Crystal record: Na3CaLaSe4 (P-43m)

This crystal was modelled from Na3CaYSe4 (P-43m; itself a randomly generated crystal) by replacing Y by La.

VASP relaxed the cell in PBEsol, with PBE PAW potentials (Na_pv, Ca_sv, Se, La), a 450 eV cutoff, Gaussian smearing of 0.02 eV. That geometry also served for rSCAN (GPAW). A copy was also relaxed with the machine-learned potential SevenNet-l3i5.

Computing times, on virtual CPUs of a shared server
Method | k-points | One run
PBEsol (VASP) | 4×4×4 | not given
rSCAN (GPAW) | 4×4×4 | 29 min on 2 CPUs
SevenNet-l3i5 | n/a | under 1 s on 1 CPU
One run is the wall time to compute the 9-atom cell from scratch, at fixed geometry with those k-points, plus any analysis of its bands, orbitals and charges, which differs between methods.

The crystal is cubic (P-43m). Its primitive cell in JSON:
{"lattice_angstrom": [[0.0, -6.6101, 0.0], [6.6101, 0.0, 0.0], [0.0, 0.0, 6.6101]], "species": ["Na", "Na", "Na", "Ca", "Se", "Se", "Se", "Se", "La"], "fractional": [[0.0, 0.5, 0.0], [0.5, 0.0, 0.0], [0.0, 0.0, 0.5], [0.0, 0.0, 0.0], [0.2468, 0.7532, 0.2468], [0.7532, 0.2468, 0.2468], [0.7532, 0.7532, 0.7532], [0.2468, 0.2468, 0.7532], [0.5, 0.5, 0.5]]}

Band gap (eV): PBEsol gives 2.46, rSCAN gives 2.96
Formation energy (eV/atom): PBEsol gives −1.274, SevenNet-l3i5 gives −1.345
Volume per atom (Å³): PBEsol gives 32.09, SevenNet-l3i5 gives 32.85
Bulk modulus (GPa): PBEsol gives 34, SevenNet-l3i5 gives 37

In PBEsol the gap is indirect; the valence edge is mainly Se p; the conduction edge is mainly La f and Se s. The hybrid HSE06@PBE in the program GPAW has no result, as it didn't converge within the allowed steps.

At 0 K, PBEsol finds no imaginary vibration at the zone centre.